Relaxed point defects in Ba2Y2O5 (C2/m)

Each is one defect in a periodic cell, named by the atoms that it adds and removes. Nearby atoms may have rearranged, and its site needn't be the most stable one. Unless it was free, the lattice is the bulk crystal's, which may come from another functional.

One interstitial H atom (Ba16HO40Y16, charge +1), loosely relaxed in r2SCAN:
73
Lattice="3.9297 -8.5982 -5.8923 -3.9297 -8.5982 5.8923 -12.3456 0 0.0025" pbc="T T T"
O 3.809 -8.597 -5.892
Ba -3.923 -8.596 -5.747
H 2.893 -8.6 -5.486
O 1.638 -8.589 -4.381
O -4.715 -10.742 -4.29
O -4.715 -6.444 -4.291
O -1.764 -8.597 -3.651
O -7.978 -10.744 -3.641
O -7.98 -6.453 -3.641
Y -2.443 -10.743 -3.473
Y -2.443 -6.451 -3.474
Y -8.58 -8.599 -3.316
Y 0.284 -8.597 -2.464
Y 0.25 -12.9 -2.444
Y -5.914 -10.757 -2.448
Y -5.915 -6.438 -2.449
Y 0.251 -4.293 -2.445
O -6.588 -12.898 -2.253
O -0.36 -10.739 -2.308
O -0.359 -6.454 -2.309
O -6.588 -4.296 -2.252
O -6.566 -8.597 -2.225
O -9.858 -12.902 -1.606
O -3.687 -10.745 -1.641
O -9.859 -8.599 -1.6
O -3.687 -6.456 -1.642
O -9.857 -4.3 -1.606
Ba -4.48 -8.598 -0.172
Ba -10.657 -15.011 -0.144
Ba -4.511 -12.85 -0.13
Ba -10.646 -10.742 -0.116
O 0.007 -8.597 -0.064
Ba -10.646 -6.453 -0.115
Ba -4.511 -4.346 -0.129
Ba -10.656 -2.185 -0.145
O -6.152 -15.039 0.021
O -12.332 -12.867 0.004
O -6.161 -10.748 0.015
O -6.161 -6.446 0.014
O -12.333 -4.326 0.005
O -6.152 -2.155 0.022
Ba -1.737 -14.84 0.143
Ba -1.667 -10.713 0.098
Ba -1.668 -6.479 0.097
Ba -1.736 -2.345 0.148
Ba -7.858 -12.887 0.157
Ba -7.848 -8.596 0.197
Ba -7.859 -4.304 0.157
O -2.461 -12.813 1.623
O -8.637 -10.738 1.64
O -2.459 -8.593 1.606
O -8.637 -6.449 1.639
O -2.461 -4.374 1.623
O -5.743 -8.598 2.246
O -5.731 -12.891 2.279
O -11.924 -10.73 2.274
O -11.925 -6.466 2.275
O -5.732 -4.304 2.279
Y -6.402 -6.442 2.45
Y -12.555 -12.872 2.463
Y -6.402 -10.752 2.45
Y -12.595 -8.598 2.474
Y -12.554 -4.323 2.463
Y -3.713 -8.597 3.383
Y -9.856 -10.743 3.481
Y -9.856 -6.451 3.48
O -4.349 -10.739 3.674
O -10.528 -8.597 3.661
O -4.348 -6.454 3.673
O -7.626 -10.771 4.285
O -13.875 -8.601 4.306
O -7.625 -6.432 4.285
Ba -8.365 -8.599 5.741

One interstitial H atom (Ba32HO80Y32, charge -1), relaxed in r2SCAN:
145
Lattice="-7.8594 0 11.7846 -12.3456 8.5982 0.0025 -12.3456 -8.5982 0.0025" pbc="T T T"
O -12.332 -4.273 0.043
O -6.16 -2.151 0.001
O -18.505 -2.147 0.004
O -24.678 -0.025 0.044
O -18.51 2.15 0.008
O -6.141 2.15 0
Ba -7.859 -4.308 0.137
Ba -14.027 -2.16 0.127
Ba -20.205 0.01 0.14
Ba -7.854 0.001 0.132
Ba -14.027 2.15 0.132
Ba -7.854 4.299 0.132
Ba -14.027 6.459 0.127
Ba -14.057 -6.448 0.176
O -14.821 -4.281 1.638
O -8.635 -2.155 1.616
O -20.98 -2.144 1.619
O -14.814 0 1.615
O -2.475 -0.017 1.635
O -20.978 2.15 1.637
O -8.641 2.15 1.581
O -14.815 4.3 1.615
O -11.94 2.15 2.234
O -11.924 -6.448 2.288
O -18.093 -4.294 2.257
O -11.919 -2.15 2.264
O -18.089 0.004 2.26
O -5.747 -0.003 2.254
O -18.089 4.296 2.259
O -11.92 6.45 2.264
Y -12.573 -4.292 2.444
Y -6.399 -2.152 2.436
Y -18.744 -2.146 2.439
Y -24.918 -0.006 2.446
Y -12.573 -0.007 2.429
Y -18.746 2.15 2.446
Y -6.397 2.15 2.437
Y -12.573 4.307 2.43
Y -9.893 2.15 3.436
Y -16.048 -4.298 3.471
Y -22.199 -2.153 3.466
Y -9.853 -2.145 3.464
Y -16.031 0 3.458
Y -3.702 0 3.468
Y -22.21 2.15 3.469
Y -16.031 4.3 3.458
O -16.697 -6.448 3.641
O -10.51 -4.298 3.641
O -16.69 -2.145 3.639
O -22.855 0 3.643
O -10.521 -0.011 3.601
O -16.687 2.15 3.637
O -10.521 4.311 3.601
O -16.69 6.445 3.639
O -7.647 2.15 4.228
O -13.802 -4.298 4.283
O -7.618 -2.164 4.27
O -19.964 -2.134 4.272
O -26.147 0 4.285
O -13.802 -0.007 4.265
O -19.967 2.15 4.288
O -13.802 4.307 4.266
O -10.263 2.15 5.74
Ba -14.617 -6.448 5.77
Ba -20.754 -4.366 5.763
Ba -14.582 -2.152 5.768
Ba -20.754 -0.005 5.768
Ba -8.408 0.068 5.762
Ba -14.563 2.15 5.761
Ba -20.754 4.305 5.769
Ba -14.582 6.452 5.769
O -16.27 -4.292 5.901
O -10.103 -2.154 5.891
O -22.448 -2.144 5.893
O -16.258 0.008 5.899
O -22.439 2.15 5.902
O -16.258 4.293 5.899
O -16.27 8.591 5.901
Ba -11.794 -4.305 6.024
Ba -17.973 -2.141 6.03
Ba -24.14 0.007 6.027
Ba -11.787 0.002 6.013
Ba -17.955 2.15 6.028
Ba -11.787 4.298 6.013
Ba -17.973 6.442 6.03
Ba -18.022 -6.448 6.107
H -8.027 2.152 7.197
O -18.685 -4.174 7.547
O -12.569 -2.168 7.515
O -24.915 -2.13 7.518
O -6.34 -0.124 7.544
O -18.736 0.015 7.516
O -12.554 2.15 7.508
O -24.918 2.15 7.515
O -18.736 4.286 7.516
O -15.856 -6.448 8.161
O -22.03 -4.285 8.155
O -15.835 -2.141 8.162
O -22.017 0.003 8.156
O -9.684 -0.012 8.153
O -15.838 2.15 8.151
O -22.017 4.297 8.156
O -15.835 6.442 8.162
Y -16.505 -4.284 8.34
Y -22.671 -2.149 8.324
Y -10.325 -2.148 8.321
Y -28.851 -0.014 8.342
Y -16.492 0.004 8.332
Y -22.673 2.15 8.334
Y -10.236 2.15 8.292
Y -16.492 4.296 8.332
Y -19.968 -4.333 9.324
Y -7.622 0.034 9.323
Y -13.755 2.15 9.341
Y -26.131 -2.149 9.354
Y -13.785 -2.149 9.352
Y -19.964 -0.01 9.351
Y -26.142 2.15 9.352
Y -19.964 4.309 9.351
O -14.438 -4.298 9.538
O -20.613 -2.163 9.53
O -26.784 0 9.541
O -14.432 0.004 9.531
O -20.615 2.15 9.529
O -14.432 4.296 9.531
O -20.613 6.462 9.531
O -20.639 -6.448 9.743
O -11.524 2.15 10.144
O -17.722 -4.321 10.186
O -11.55 -2.153 10.163
O -23.896 -2.145 10.165
O -30.068 0.022 10.189
O -17.722 0 10.166
O -23.9 2.15 10.168
O -17.723 4.3 10.166
Ba -24.671 -4.3 11.648
Ba -12.326 0.002 11.646
Ba -18.511 2.15 11.642
Ba -18.542 -6.448 11.672
Ba -18.51 -2.163 11.652
Ba -24.681 0 11.653
Ba -24.68 4.3 11.653
Ba -18.51 6.463 11.652
O -20.202 -0.006 11.778
O -20.202 4.306 11.778

Ca in place of one Y atom (Ba16CaO40Y15, charge +1), loosely relaxed in r2SCAN:
72
Lattice="3.9297 -8.5982 -5.8923 -3.9297 -8.5982 5.8923 -12.3456 0 0.0025" pbc="T T T"
Ba -3.947 -8.598 -5.72
O -4.7 -10.786 -4.283
O -4.7 -6.405 -4.283
O -7.874 -10.834 -3.688
O 1.687 -8.596 -3.695
O -7.875 -6.366 -3.688
Ca -8.307 -8.599 -3.625
O -1.912 -8.599 -3.61
Y -2.522 -10.793 -3.454
Y -2.522 -6.404 -3.454
Y 0.202 -12.894 -2.456
Y 0.202 -4.305 -2.456
Y -5.92 -10.78 -2.444
Y -5.92 -6.418 -2.445
Y -0.104 -8.599 -2.269
O -6.581 -12.94 -2.219
O -0.524 -10.774 -2.209
O -10.192 -8.605 -2.23
O -6.442 -8.598 -2.229
O -0.524 -6.424 -2.209
O -6.581 -4.258 -2.219
O -9.867 -12.87 -1.612
O -3.705 -10.798 -1.602
O -3.706 -6.409 -1.602
O -9.867 -4.337 -1.613
Ba -10.606 -15.018 -0.18
Ba -4.463 -8.601 -0.173
Ba -10.606 -2.182 -0.182
Ba -4.494 -12.941 -0.144
Ba -10.696 -10.789 -0.148
Ba -10.696 -6.411 -0.149
Ba -4.494 -4.26 -0.146
O -6.139 -15.086 0.019
O -0.008 -12.889 -0.016
O -6.199 -10.728 0.004
O -12.3 -8.6 -0.027
Ba -7.872 -8.597 0.049
O -6.199 -6.47 0.004
O -0.007 -4.309 -0.016
O -6.138 -2.112 0.019
Ba -7.848 -12.867 0.144
Ba -7.847 -4.329 0.142
Ba -1.624 -15.043 0.162
Ba -1.757 -10.803 0.21
Ba -1.758 -6.392 0.209
Ba -1.623 -2.154 0.162
O -2.476 -12.944 1.626
O -8.669 -10.687 1.59
O -2.423 -8.594 1.619
O -8.668 -6.501 1.59
O -2.477 -4.246 1.626
O -5.762 -12.879 2.241
O -11.911 -10.742 2.244
O -5.76 -8.6 2.197
O -11.91 -6.458 2.244
O -5.762 -4.32 2.241
Y -6.41 -10.726 2.429
Y -6.409 -6.472 2.429
Y -12.544 -12.904 2.464
Y -12.576 -8.6 2.463
Y -12.545 -4.294 2.464
Y -3.707 -8.6 3.443
Y -9.855 -10.723 3.454
Y -9.855 -6.476 3.455
O -4.355 -10.758 3.616
O -4.354 -6.439 3.616
O -10.511 -8.599 3.699
O -7.608 -10.694 4.292
O -13.806 -8.602 4.281
O -7.607 -6.512 4.292
Ba -8.388 -8.6 5.806
O -4.009 -8.598 5.782

Ca in place of one Y atom (Ba32CaO80Y31, charge -1), relaxed in r2SCAN:
144
Lattice="-7.8594 0 11.7846 -12.3456 8.5982 0.0025 -12.3456 -8.5982 0.0025" pbc="T T T"
Ba -7.861 -4.305 0.122
Ba -14.034 -2.156 0.123
Ba -20.209 0 0.132
Ba -7.869 0 0.131
Ba -14.034 2.156 0.123
Ba -7.861 4.305 0.122
Ba -14.015 -6.503 0.168
Ba -14.015 6.503 0.168
O -14.815 -4.301 1.617
O -20.972 -2.157 1.606
O -8.646 -2.15 1.614
O -14.814 0 1.614
O -2.572 0 1.569
O -8.646 2.15 1.614
O -20.972 2.157 1.606
O -14.815 4.301 1.617
O -11.864 -6.387 2.233
O -18.092 -4.299 2.246
O -11.917 -2.142 2.245
O -5.79 0 2.248
O -11.917 2.142 2.245
O -18.092 4.299 2.246
O -11.864 6.387 2.233
O -18.093 0 2.254
Y -12.567 -4.3 2.429
Y -18.746 -2.153 2.431
Y -6.407 -2.15 2.432
Y -12.576 0 2.429
Y -18.746 2.154 2.431
Y -6.407 2.15 2.432
Y -12.567 4.301 2.429
Ca -24.908 0 2.456
Y -22.221 -2.151 3.432
Y -16.039 0 3.45
Y -3.686 0 3.44
Y -22.221 2.151 3.432
Y -16.038 -4.304 3.451
Y -9.868 -2.147 3.455
Y -9.868 2.146 3.455
Y -16.038 4.304 3.451
O -16.705 -6.447 3.635
O -16.687 -2.15 3.63
O -10.528 0 3.64
O -16.687 2.15 3.63
O -16.705 6.446 3.635
O -10.513 -4.277 3.654
O -22.745 0 3.673
O -10.513 4.277 3.654
O -13.804 -4.295 4.27
O -19.959 -2.165 4.269
O -7.633 -2.148 4.267
O -26.222 0 4.333
O -13.802 0 4.268
O -7.633 2.148 4.267
O -19.959 2.165 4.269
O -13.804 4.296 4.269
Ba -20.766 0 5.733
Ba -14.588 -6.463 5.753
Ba -20.764 -4.297 5.756
Ba -14.586 -2.153 5.755
Ba -8.413 0 5.764
Ba -14.586 2.153 5.755
Ba -20.764 4.297 5.756
Ba -14.588 6.463 5.753
O -16.282 -4.293 5.888
O -22.446 -2.162 5.895
O -10.103 -2.142 5.897
O -16.273 0 5.886
O -3.969 0 5.913
O -10.103 2.142 5.897
O -22.446 2.162 5.895
O -16.282 4.293 5.888
Ba -17.971 -6.453 6.022
Ba -11.795 -4.302 6.018
Ba -17.969 -2.151 6.019
Ba -24.136 0 5.959
Ba -11.793 0 6.028
Ba -17.969 2.151 6.019
Ba -11.795 4.302 6.018
Ba -17.971 6.453 6.022
O -18.749 -4.294 7.511
O -12.58 -2.151 7.509
O -24.921 -2.14 7.505
O -18.739 0 7.506
O -6.408 0 7.507
O -24.921 2.14 7.505
O -12.58 2.151 7.509
O -18.749 4.294 7.511
O -22.038 -4.292 8.146
O -15.858 -2.151 8.145
O -22.022 0 8.137
O -9.701 0 8.146
O -15.858 2.151 8.145
O -22.038 4.293 8.146
O -15.858 -6.447 8.151
O -15.858 6.447 8.151
Y -16.513 -4.301 8.322
Y -10.335 -2.154 8.335
Y -22.685 -2.141 8.311
Y -28.859 0 8.327
Y -16.51 0 8.323
Y -22.685 2.141 8.311
Y -10.335 2.155 8.335
Y -16.513 4.302 8.322
Y -19.981 -4.299 9.348
Y -13.804 -2.151 9.344
Y -26.143 -2.148 9.343
Y -19.973 0 9.336
Y -7.645 0 9.348
Y -26.143 2.147 9.343
Y -13.804 2.151 9.344
Y -19.981 4.299 9.348
O -20.634 -6.437 9.506
O -14.45 -4.3 9.516
O -20.627 -2.145 9.517
O -26.794 0 9.528
O -14.461 0 9.516
O -20.627 2.145 9.517
O -14.45 4.3 9.516
O -20.634 6.437 9.506
O -17.732 -4.299 10.16
O -11.563 -2.152 10.166
O -23.904 -2.147 10.157
O -30.065 0 10.166
O -17.733 0 10.16
O -23.904 2.147 10.157
O -11.562 2.153 10.166
O -17.732 4.299 10.16
Ba -18.526 -6.459 11.648
Ba -24.671 -4.309 11.646
Ba -18.513 -2.153 11.646
Ba -24.683 0 11.648
Ba -12.365 0 11.639
Ba -18.513 2.153 11.646
Ba -24.67 4.309 11.646
Ba -18.526 6.459 11.648
O -7.884 0 11.655
O -20.207 -4.282 11.766
O -14.045 -2.157 11.772
O -26.367 -2.15 11.776
O -20.206 0 11.775
O -26.367 2.15 11.776
O -14.045 2.157 11.772
O -20.207 4.282 11.766

Mg in place of one Y atom (Ba16MgO40Y15, charge -1), loosely relaxed in r2SCAN:
72
Lattice="3.9297 -8.5982 -5.8923 -3.9297 -8.5982 5.8923 -12.3456 0 0.0025" pbc="T T T"
Ba -3.941 -8.599 -5.766
O 1.287 -8.597 -4.379
O -4.722 -10.728 -4.263
O -4.721 -6.462 -4.263
O -8.024 -10.647 -3.599
O -1.851 -8.6 -3.642
O -8.022 -6.551 -3.6
Y -2.484 -10.739 -3.446
Y -2.484 -6.459 -3.445
Mg -8.461 -8.599 -3.148
Y 0.282 -8.597 -2.482
Y 0.24 -12.901 -2.431
Y -5.964 -10.729 -2.431
Y -5.965 -6.469 -2.432
Y 0.24 -4.296 -2.43
O -6.605 -12.878 -2.277
O -0.416 -10.742 -2.252
O -0.417 -6.452 -2.25
O -6.606 -4.319 -2.275
O -6.569 -8.599 -2.181
O -9.835 -8.603 -1.669
O -9.871 -12.923 -1.62
O -3.693 -10.755 -1.607
O -3.694 -6.45 -1.607
O -9.872 -4.286 -1.62
Ba -10.635 -10.743 -0.166
Ba -10.635 -6.46 -0.166
Ba -10.677 -15.093 -0.115
Ba -4.459 -12.921 -0.138
Ba -4.488 -8.601 -0.139
Ba -4.458 -4.278 -0.138
Ba -10.679 -2.108 -0.115
O -6.208 -15.037 -0.034
O -12.316 -12.915 0.022
O -6.175 -10.764 0.009
O -12.298 -8.601 0.02
O -6.174 -6.433 0.009
O -12.315 -4.285 0.024
O -6.208 -2.162 -0.031
Ba -7.865 -12.909 0.132
Ba -1.67 -10.76 0.139
Ba -7.869 -8.597 0.147
Ba -1.67 -6.436 0.138
Ba -7.867 -4.286 0.131
Ba -1.655 -15.167 0.22
Ba -1.655 -2.032 0.22
O -2.47 -12.909 1.622
O -8.652 -10.758 1.615
O -2.445 -8.595 1.576
O -8.652 -6.431 1.615
O -2.471 -4.282 1.622
O -11.926 -10.771 2.25
O -5.758 -12.918 2.251
O -5.774 -8.599 2.251
O -11.927 -6.428 2.251
O -5.758 -4.281 2.252
Y -12.576 -12.951 2.427
Y -12.563 -8.599 2.417
Y -12.576 -4.246 2.426
Y -6.401 -10.766 2.45
Y -6.402 -6.432 2.45
Y -9.885 -10.768 3.44
Y -3.71 -8.599 3.42
Y -9.887 -6.43 3.438
O -4.351 -10.764 3.589
O -10.52 -8.599 3.597
O -4.351 -6.432 3.589
O -7.632 -10.763 4.275
O -13.769 -8.605 4.26
O -7.632 -6.443 4.277
Ba -8.466 -8.601 5.706
O -3.961 -8.599 5.659

Mg in place of one Y atom (Ba16MgO40Y15, charge +1), loosely relaxed in r2SCAN:
72
Lattice="3.9297 -8.5982 -5.8923 -3.9297 -8.5982 5.8923 -12.3456 0 0.0025" pbc="T T T"
Ba -3.948 -8.598 -5.719
O -4.701 -10.772 -4.271
O -4.702 -6.417 -4.271
O -7.975 -10.702 -3.658
O 1.838 -8.594 -3.713
O -7.973 -6.496 -3.659
Mg -8.265 -8.6 -3.607
O -1.842 -8.6 -3.627
Y -2.509 -10.782 -3.449
Y -2.509 -6.417 -3.45
Y -5.957 -6.457 -2.45
Y 0.205 -4.282 -2.45
Y 0.205 -12.916 -2.45
Y -5.957 -10.742 -2.45
O -6.603 -12.904 -2.26
O -10.027 -8.602 -2.25
O -6.578 -8.599 -2.314
Y 0.007 -8.599 -2.31
O -6.604 -4.294 -2.259
O -0.482 -10.77 -2.224
O -0.482 -6.427 -2.224
O -9.88 -12.887 -1.614
O -3.704 -10.772 -1.604
O -3.703 -6.436 -1.604
O -9.88 -4.319 -1.614
Ba -4.488 -12.93 -0.161
Ba -4.475 -8.6 -0.157
Ba -4.488 -4.272 -0.161
Ba -10.622 -15.046 -0.141
Ba -10.689 -10.815 -0.143
O -12.257 -8.6 -0.062
Ba -10.691 -6.384 -0.142
Ba -10.623 -2.154 -0.141
O -6.159 -15.069 -0.001
O -12.348 -12.912 0.022
O -6.215 -10.709 -0.026
Ba -7.901 -8.599 0.004
O -6.216 -6.491 -0.026
O -12.348 -4.285 0.022
O -6.159 -2.129 -0.002
Ba -7.848 -12.877 0.138
Ba -7.848 -4.319 0.139
Ba -1.622 -15.086 0.218
Ba -1.733 -10.796 0.193
Ba -1.734 -6.4 0.194
Ba -1.622 -2.11 0.218
O -2.493 -12.931 1.621
O -8.672 -10.7 1.595
O -2.428 -8.595 1.619
O -8.671 -6.49 1.594
O -2.493 -4.26 1.621
O -5.765 -12.877 2.24
O -11.928 -10.755 2.246
O -5.75 -8.6 2.217
O -11.928 -6.445 2.246
O -5.764 -4.322 2.24
Y -6.423 -10.718 2.441
Y -6.423 -6.48 2.441
Y -12.559 -12.946 2.463
Y -12.573 -8.599 2.463
Y -12.559 -4.252 2.463
Y -9.878 -10.741 3.445
Y -9.878 -6.457 3.445
Y -3.693 -8.599 3.465
O -4.365 -10.741 3.646
O -4.364 -6.456 3.646
O -10.51 -8.599 3.687
O -7.62 -10.7 4.294
O -13.796 -8.603 4.278
O -7.619 -6.506 4.294
Ba -8.412 -8.6 5.758
O -3.941 -8.599 5.885

Sn in place of one Y atom (Ba16O40SnY15, charge +1), loosely relaxed in r2SCAN:
72
Lattice="3.9297 -8.5982 -5.8923 -3.9297 -8.5982 5.8923 -12.3456 0 0.0025" pbc="T T T"
Ba -3.941 -8.598 -5.749
O -8.317 -8.599 -5.559
O -4.713 -10.754 -4.27
O -4.714 -6.436 -4.27
O 1.568 -8.594 -4.245
O -1.796 -8.599 -3.635
Y -2.466 -10.76 -3.469
O -8.17 -10.665 -3.549
Sn -8.651 -8.6 -3.458
O -8.169 -6.536 -3.546
Y -2.467 -6.436 -3.467
Y 0.235 -12.932 -2.434
Y -5.939 -10.748 -2.427
O -6.702 -8.598 -2.401
Y 0.235 -8.601 -2.441
Y -5.939 -6.45 -2.427
Y 0.232 -4.267 -2.434
O -6.613 -12.876 -2.31
O -0.401 -10.765 -2.281
O -0.4 -6.434 -2.282
O -6.614 -4.322 -2.31
O -9.769 -8.602 -1.729
O -9.887 -12.948 -1.612
O -3.706 -10.751 -1.636
O -3.706 -6.457 -1.635
O -9.889 -4.259 -1.612
Ba -10.629 -10.773 -0.158
Ba -4.461 -8.601 -0.171
Ba -10.63 -6.428 -0.157
Ba -10.66 -15.061 -0.085
Ba -4.48 -12.895 -0.144
O -6.18 -10.726 -0.064
O -12.273 -8.599 -0.074
O -6.18 -6.473 -0.063
Ba -4.479 -4.304 -0.147
Ba -10.66 -2.138 -0.084
O -6.174 -15.038 -0.006
O -12.333 -12.914 0.036
O -12.332 -4.284 0.036
O -6.174 -2.16 -0.007
Ba -7.858 -12.892 0.129
Ba -1.665 -10.756 0.102
Ba -7.855 -8.599 0.098
Ba -1.665 -6.439 0.1
Ba -7.858 -4.303 0.129
Ba -1.7 -15.033 0.186
Ba -1.702 -2.161 0.188
O -2.489 -12.858 1.615
O -8.633 -10.734 1.618
O -2.457 -8.594 1.569
O -8.633 -6.457 1.618
O -2.488 -4.334 1.614
O -11.926 -10.743 2.241
O -5.719 -8.599 2.214
O -11.926 -6.458 2.24
O -5.747 -12.869 2.255
O -5.747 -4.329 2.255
Y -12.603 -12.89 2.448
Y -6.417 -10.73 2.448
Y -12.564 -8.6 2.44
Y -6.417 -6.468 2.449
Y -12.603 -4.308 2.448
Y -9.872 -10.752 3.445
Y -3.655 -8.599 3.374
Y -9.872 -6.447 3.445
O -10.529 -8.599 3.645
O -4.346 -10.703 3.694
O -4.346 -6.494 3.693
O -7.631 -10.733 4.278
O -13.844 -8.603 4.256
O -7.631 -6.473 4.279
Ba -8.403 -8.601 5.76

Sn in place of one Y atom (Ba16O40SnY15, charge -1), loosely relaxed in r2SCAN:
72
Lattice="3.9297 -8.5982 -5.8923 -3.9297 -8.5982 5.8923 -12.3456 0 0.0025" pbc="T T T"
Ba -3.959 -8.599 -5.75
O -4.725 -10.743 -4.26
O 1.161 -8.587 -4.349
O -4.729 -6.45 -4.26
O -7.884 -10.892 -3.593
O -1.898 -8.6 -3.584
O -7.903 -6.326 -3.579
Y -2.499 -10.75 -3.444
Y -2.501 -6.449 -3.444
Sn -8.561 -8.594 -3.292
Y 0.223 -12.898 -2.421
Y -5.939 -10.794 -2.416
Y 0.176 -8.597 -2.449
Y -5.939 -6.407 -2.412
Y 0.218 -4.301 -2.42
O -6.558 -12.945 -2.192
O -0.446 -10.751 -2.24
O -6.54 -8.6 -2.155
O -0.451 -6.446 -2.24
O -6.561 -4.257 -2.2
O -9.875 -12.943 -1.59
O -3.699 -10.789 -1.596
O -9.871 -8.598 -1.575
O -3.703 -6.42 -1.597
O -9.876 -4.263 -1.591
Ba -4.483 -8.604 -0.161
Ba -10.695 -15.089 -0.126
Ba -4.464 -12.937 -0.107
Ba -10.654 -10.758 -0.137
Ba -10.654 -6.441 -0.138
Ba -4.459 -4.26 -0.108
Ba -10.692 -2.112 -0.13
O -6.195 -15.055 0.022
O -0.009 -12.898 -0.01
O -6.169 -10.772 0.029
O -12.327 -8.6 0.005
O -6.169 -6.426 0.026
O -0.013 -4.302 -0.016
O -6.196 -2.147 0.017
Ba -7.867 -12.91 0.146
Ba -1.699 -10.762 0.137
Ba -1.701 -6.435 0.136
Ba -7.864 -4.286 0.143
Ba -1.662 -15.159 0.198
Ba -7.854 -8.598 0.19
Ba -1.658 -2.031 0.207
O -2.459 -12.917 1.645
O -8.652 -10.748 1.623
O -2.433 -8.595 1.556
O -8.651 -6.44 1.622
O -2.458 -4.272 1.646
O -11.904 -10.746 2.247
O -5.779 -8.598 2.223
O -11.901 -6.455 2.244
O -5.769 -12.915 2.261
O -5.765 -4.283 2.259
Y -12.591 -12.871 2.45
Y -6.396 -10.766 2.449
Y -12.573 -8.599 2.422
Y -6.395 -6.43 2.446
Y -12.591 -4.331 2.45
Y -3.726 -8.598 3.369
Y -9.859 -10.741 3.463
Y -9.859 -6.459 3.462
O -4.357 -10.771 3.566
O -10.537 -8.6 3.626
O -4.357 -6.424 3.565
O -7.619 -10.754 4.288
O -13.769 -8.601 4.261
O -7.62 -6.45 4.286
O -4.021 -8.596 5.529
Ba -8.494 -8.601 5.723

Sn in place of one Y atom (Ba16O40SnY15, atomic moments summing to 0.9 μB), loosely relaxed in r2SCAN:
72
Lattice="3.9297 -8.5982 -5.8923 -3.9297 -8.5982 5.8923 -12.3456 0 0.0025" pbc="T T T"
Ba -3.934 -8.598 -5.768
O -4.725 -10.735 -4.265
O 1.336 -8.595 -4.308
O -4.726 -6.456 -4.265
O -8.008 -10.738 -3.569
O -1.843 -8.6 -3.618
O -8.009 -6.463 -3.568
Y -2.488 -10.751 -3.457
Y -2.488 -6.448 -3.457
Sn -8.573 -8.599 -3.319
Y 0.197 -8.6 -2.452
Y 0.231 -12.904 -2.435
Y -5.926 -10.769 -2.413
Y -5.926 -6.429 -2.412
Y 0.23 -4.294 -2.435
O -6.591 -12.898 -2.263
O -0.436 -6.445 -2.25
O -6.593 -4.3 -2.265
O -0.435 -10.753 -2.25
O -6.626 -8.598 -2.224
O -9.808 -8.603 -1.653
O -9.876 -12.936 -1.61
O -3.703 -10.759 -1.614
O -3.704 -6.448 -1.614
O -9.877 -4.271 -1.609
Ba -10.667 -15.082 -0.13
Ba -4.46 -12.925 -0.125
Ba -10.647 -10.769 -0.142
Ba -4.477 -8.601 -0.134
Ba -10.649 -6.432 -0.143
Ba -4.459 -4.276 -0.127
Ba -10.667 -2.118 -0.132
O -6.186 -15.046 -0.004
O -12.328 -12.91 0.021
O -6.169 -10.755 -0.002
O -12.287 -8.6 -0.031
O -6.169 -6.443 -0.002
O -12.328 -4.288 0.02
O -6.186 -2.153 -0.007
Ba -7.861 -12.904 0.135
Ba -1.688 -10.761 0.131
Ba -1.689 -6.435 0.13
Ba -7.861 -4.292 0.134
Ba -1.662 -15.119 0.172
Ba -7.859 -8.598 0.191
Ba -1.661 -2.077 0.171
O -2.466 -12.903 1.626
O -8.648 -10.754 1.617
O -2.432 -8.594 1.564
O -8.649 -6.437 1.616
O -2.466 -4.287 1.627
O -5.757 -12.91 2.25
O -11.918 -10.754 2.246
O -5.766 -8.599 2.234
O -11.918 -6.446 2.245
O -5.756 -4.29 2.25
Y -12.592 -12.89 2.44
Y -6.397 -10.761 2.444
Y -12.563 -8.599 2.42
Y -6.398 -6.437 2.444
Y -12.592 -4.309 2.439
Y -3.702 -8.599 3.4
Y -9.865 -10.752 3.451
Y -9.866 -6.446 3.45
O -4.352 -10.761 3.59
O -10.515 -8.599 3.617
O -4.353 -6.436 3.59
O -7.623 -10.752 4.277
O -13.773 -8.603 4.252
O -7.623 -6.453 4.278
O -3.973 -8.599 5.639
Ba -8.437 -8.6 5.735

Sr in place of one Y atom (Ba16O40SrY15, charge +1), loosely relaxed in r2SCAN:
72
Lattice="3.9297 -8.5982 -5.8923 -3.9297 -8.5982 5.8923 -12.3456 0 0.0025" pbc="T T T"
Ba -3.936 -8.598 -5.715
O -4.696 -10.798 -4.292
O -4.696 -6.392 -4.291
O -7.808 -10.905 -3.707
O 1.543 -8.599 -3.712
O -7.808 -6.294 -3.707
Sr -8.337 -8.599 -3.618
O -1.97 -8.599 -3.592
Y -2.533 -10.803 -3.456
Y -2.533 -6.395 -3.456
Y 0.2 -12.878 -2.455
Y 0.2 -4.32 -2.455
Y -5.889 -10.805 -2.438
Y -5.888 -6.393 -2.438
O -10.319 -8.608 -2.25
O -6.562 -12.961 -2.194
O -0.557 -10.778 -2.195
O -6.357 -8.598 -2.194
Y -0.19 -8.599 -2.235
O -0.557 -6.42 -2.195
O -6.562 -4.236 -2.194
O -9.857 -12.854 -1.608
O -3.705 -10.819 -1.597
O -3.705 -6.387 -1.597
O -9.857 -4.353 -1.608
Ba -10.592 -14.997 -0.209
Ba -4.454 -8.6 -0.187
Ba -10.592 -2.204 -0.208
Ba -4.494 -12.954 -0.137
Ba -10.704 -10.772 -0.15
Ba -10.705 -6.428 -0.148
Ba -4.493 -4.246 -0.138
O -6.121 -15.096 0.033
O -0.006 -12.873 -0.033
O -6.188 -10.739 0.019
O -12.316 -8.6 -0.001
O -6.187 -6.458 0.02
O -0.006 -4.324 -0.032
O -6.12 -2.102 0.034
Ba -1.619 -15.014 0.119
Ba -7.847 -12.855 0.143
Ba -7.843 -8.597 0.071
Ba -7.847 -4.341 0.143
Ba -1.618 -2.181 0.119
Ba -1.774 -10.816 0.227
Ba -1.774 -6.379 0.227
O -2.466 -12.959 1.633
O -8.666 -10.678 1.588
O -2.417 -8.595 1.615
O -8.666 -6.511 1.588
O -2.466 -4.23 1.634
O -5.757 -12.88 2.238
O -11.903 -10.737 2.245
O -5.761 -8.599 2.183
O -11.903 -6.463 2.246
O -5.757 -4.319 2.237
Y -6.397 -10.73 2.423
Y -6.397 -6.468 2.423
Y -12.536 -12.886 2.469
Y -12.58 -8.599 2.464
Y -12.534 -4.313 2.469
Y -3.714 -8.599 3.429
Y -9.84 -10.709 3.463
Y -9.84 -6.49 3.463
O -4.343 -10.77 3.592
O -4.343 -6.427 3.592
O -10.517 -8.599 3.703
O -7.599 -10.689 4.289
O -13.812 -8.604 4.288
O -7.598 -6.517 4.289
O -4.061 -8.598 5.709
Ba -8.374 -8.6 5.849
